Relaxed structures: In0.1875Ga0.8125P/ZnS on In0.125Ga0.875P(110)

Each layer is strained to the substrate's lattice, and an alloy is one quasirandom cell.

Bulk ZnS, strained in its (110) plane (ZnS), relaxed in r2SCAN+rVV10:
{"group": "Imm2", "cell": {"a": 3.736, "b": 3.883, "c": 5.491}, "sites": [["S", "2b", 0, 0.5, 0.4964], ["Zn", "2a", 0, 0, 0.2536]]}

A superlattice of the two layers (26 Ga, 6 In, 32 P, 32 S and 32 Zn atoms), relaxed in r2SCAN:
128
Lattice="7.7655 0 0 0 10.982 0 0 0 30.6097" pbc="T T T"
P 1.942 3.963 1.002
P 5.823 3.963 1.002
P 2.033 9.553 1.018
P 5.733 9.553 1.018
In 0 0.01 1.07
In 0 5.497 1.072
In 3.883 5.498 1.064
Ga 3.883 10.968 1.102
P 3.883 1.42 2.998
Ga 1.96 2.806 3.031
Ga 5.805 2.806 3.031
Ga 1.956 8.346 3.035
Ga 5.809 8.346 3.035
P 0 1.507 3.077
P 0 7.02 3.063
P 3.883 6.997 3.073
Ga 0 0.081 4.93
Ga 3.883 0.074 4.933
P 1.955 4.211 4.941
P 5.811 4.211 4.941
Ga 0 5.573 4.93
Ga 3.883 5.569 4.93
P 1.941 9.725 4.944
P 5.825 9.725 4.944
P 0 1.497 6.782
Ga 1.96 2.792 6.842
Ga 5.806 2.792 6.842
P 0 7.014 6.794
P 3.883 6.989 6.786
Ga 1.957 8.335 6.846
Ga 5.808 8.335 6.846
P 3.883 1.413 6.869
Ga 3.883 0.057 8.832
P 1.941 4.006 8.846
P 5.824 4.006 8.846
In 0 5.566 8.847
P 2.032 9.593 8.846
P 5.734 9.593 8.846
In 0 0.076 8.852
In 3.883 5.566 8.856
P 3.883 1.396 10.798
Ga 1.961 2.779 10.843
Ga 5.805 2.779 10.843
Ga 1.959 8.34 10.849
Ga 5.806 8.34 10.849
P 0 1.484 10.928
P 0 7.022 10.892
P 3.883 6.989 10.924
P 1.948 4.212 12.735
P 5.817 4.212 12.735
Ga 0 0.084 12.799
Ga 3.883 0.079 12.751
Ga 0 5.577 12.751
Ga 3.883 5.574 12.79
P 1.941 9.714 12.768
P 5.825 9.714 12.768
Ga 1.939 2.76 14.598
Ga 5.826 2.76 14.598
Ga 1.94 8.238 14.606
Ga 5.826 8.238 14.605
P 0 1.437 14.707
P 3.883 1.435 14.666
P 0 6.907 14.686
P 3.883 6.918 14.704
Zn 0 5.474 16.518
Zn 3.883 5.475 16.525
Zn 0 10.968 16.523
Zn 3.883 10.971 16.499
S 1.943 4.087 16.557
S 5.823 4.087 16.556
S 1.941 9.578 16.556
S 5.825 9.578 16.556
S 3.883 1.318 18.439
Zn 1.942 2.652 18.425
Zn 5.823 2.652 18.425
S 0 6.813 18.446
Zn 1.942 8.146 18.427
Zn 5.824 8.146 18.427
S 0 1.322 18.45
S 3.883 6.814 18.45
S 1.942 4.069 20.291
S 5.823 4.069 20.291
Zn 0 5.406 20.309
Zn 3.883 5.405 20.309
S 1.941 9.562 20.291
S 5.824 9.562 20.291
Zn 0 10.897 20.309
Zn 3.883 10.899 20.309
S 0 1.329 22.166
S 3.883 1.324 22.181
Zn 1.942 2.663 22.166
Zn 5.823 2.663 22.166
S 0 6.818 22.172
S 3.883 6.82 22.168
Zn 1.942 8.156 22.163
Zn 5.824 8.156 22.163
S 1.943 4.07 24.036
S 5.823 4.07 24.036
Zn 0 5.407 24.036
Zn 3.883 5.407 24.027
S 1.941 9.564 24.034
S 5.824 9.564 24.034
Zn 0 10.9 24.027
Zn 3.883 10.903 24.057
S 0 1.334 25.885
S 3.883 1.33 25.933
Zn 1.941 2.667 25.913
Zn 5.824 2.667 25.913
S 0 6.81 25.905
S 3.883 6.816 25.89
Zn 1.941 8.15 25.901
Zn 5.825 8.15 25.901
Zn 3.883 5.399 27.746
Zn 0 10.886 27.728
S 1.947 4.065 27.789
S 5.819 4.065 27.789
Zn 0 5.401 27.774
S 1.941 9.568 27.759
S 5.825 9.568 27.758
Zn 3.883 10.886 27.792
S 0 1.36 29.545
S 0 6.906 29.582
S 3.883 6.875 29.556
S 3.883 1.269 29.704
Zn 1.958 2.675 29.689
Zn 5.808 2.675 29.689
Zn 1.958 8.25 29.695
Zn 5.807 8.25 29.695
